Relaxed surfaces of Sc2HfN3 (P-3m1)

Miller indices refer to the conventional cell with roughly a = 3.2 Å, c = 7.8 Å. A slab's termination, or an adsorbate's site, needn't be the most stable one. Unless it was free, the lattice is the bulk crystal's, which may come from another functional.

A (11-22) slab (5 Hf, 15 N and 10 Sc atoms), relaxed in RPBE:
30
Lattice="5.5746 0 0 0 8.5234 0 0 0 21.9309" pbc="T T F"
Sc 1.628 2.374 7.646
N 4.44 6.728 7.676
N 0.005 3.498 8.111
Hf 2.798 7.828 8.081
N 0.932 0.623 8.528
Sc 3.902 4.873 8.46
Sc 4.654 1.856 9.049
N 1.883 6.2 9.023
Hf 5.566 7.313 9.329
N 2.749 3.059 9.378
Sc 0.956 4.267 9.915
N 3.683 8.477 9.931
N 4.65 5.497 10.44
Sc 1.842 1.234 10.516
N 0 2.439 10.965
Hf 2.787 6.7 10.965
Sc 3.733 3.643 11.415
N 0.925 7.904 11.491
Sc 4.618 0.61 12.016
N 1.892 4.924 11.999
N 2.825 1.819 12.553
Hf 0.009 6.088 12.602
Sc 0.921 3.022 12.882
N 3.692 7.2 12.908
N 4.642 4.254 13.403
Sc 1.673 0.005 13.471
N 5.57 1.379 13.82
Hf 2.777 5.573 13.85
Sc 3.946 2.503 14.285
N 1.134 6.673 14.254

A (11-22) slab with H added as an adsorbate (1 H, 5 Hf, 15 N and 10 Sc atoms), relaxed in RPBE with the first 16 atoms held:
31
Lattice="5.5746 0 0 0 8.5234 0 0 0 21.9309" pbc="T T F"
Sc 1.628 2.374 6.396
N 4.44 6.728 6.426
Hf 2.798 7.828 6.831
N 0.005 3.498 6.861
Sc 3.902 4.873 7.21
N 0.932 0.623 7.278
Sc 4.654 1.856 7.799
N 1.883 6.2 7.773
N 2.749 3.059 8.128
Hf 5.566 7.313 8.079
Sc 0.956 4.267 8.665
N 3.683 8.477 8.681
N 4.65 5.497 9.19
Sc 1.842 1.234 9.266
N 0 2.439 9.715
Hf 2.787 6.7 9.715
Sc 3.739 3.641 10.148
N 0.923 7.9 10.246
Sc 4.621 0.606 10.766
N 1.882 4.91 10.752
N 2.824 1.828 11.3
Hf 5.571 6.095 11.353
Sc 0.932 3.005 11.638
N 3.7 7.213 11.652
N 4.637 4.263 12.151
Sc 1.68 8.515 12.214
N 0.007 1.368 12.583
Hf 2.76 5.546 12.581
Sc 3.939 2.509 13.009
N 1.138 6.671 13.005
H 2.244 3.722 13.511

A (11-22) slab with S added as an adsorbate (5 Hf, 15 N, 1 S and 10 Sc atoms), relaxed in RPBE with the first 16 atoms held:
31
Lattice="5.5746 0 0 0 8.5234 0 0 0 21.9309" pbc="T T F"
Sc 1.628 2.374 6.396
N 4.44 6.728 6.426
Hf 2.798 7.828 6.831
N 0.005 3.498 6.861
Sc 3.902 4.873 7.21
N 0.932 0.623 7.278
Sc 4.654 1.856 7.799
N 1.883 6.2 7.773
N 2.749 3.059 8.128
Hf 5.566 7.313 8.079
Sc 0.956 4.267 8.665
N 3.683 8.477 8.681
N 4.65 5.497 9.19
Sc 1.842 1.234 9.266
N 0 2.439 9.715
Hf 2.787 6.7 9.715
Sc 3.757 3.642 10.173
N 0.93 7.901 10.217
Sc 4.627 0.621 10.786
N 1.886 4.918 10.771
N 2.832 1.839 11.273
Hf 5.558 6.103 11.36
N 3.698 7.218 11.631
Sc 0.967 3 11.7
N 4.629 4.275 12.095
Sc 1.69 0.015 12.231
N 0.012 1.325 12.518
Hf 2.733 5.545 12.658
N 1.117 6.717 12.962
Sc 3.994 2.542 13.07
S 2.05 3.616 14.175
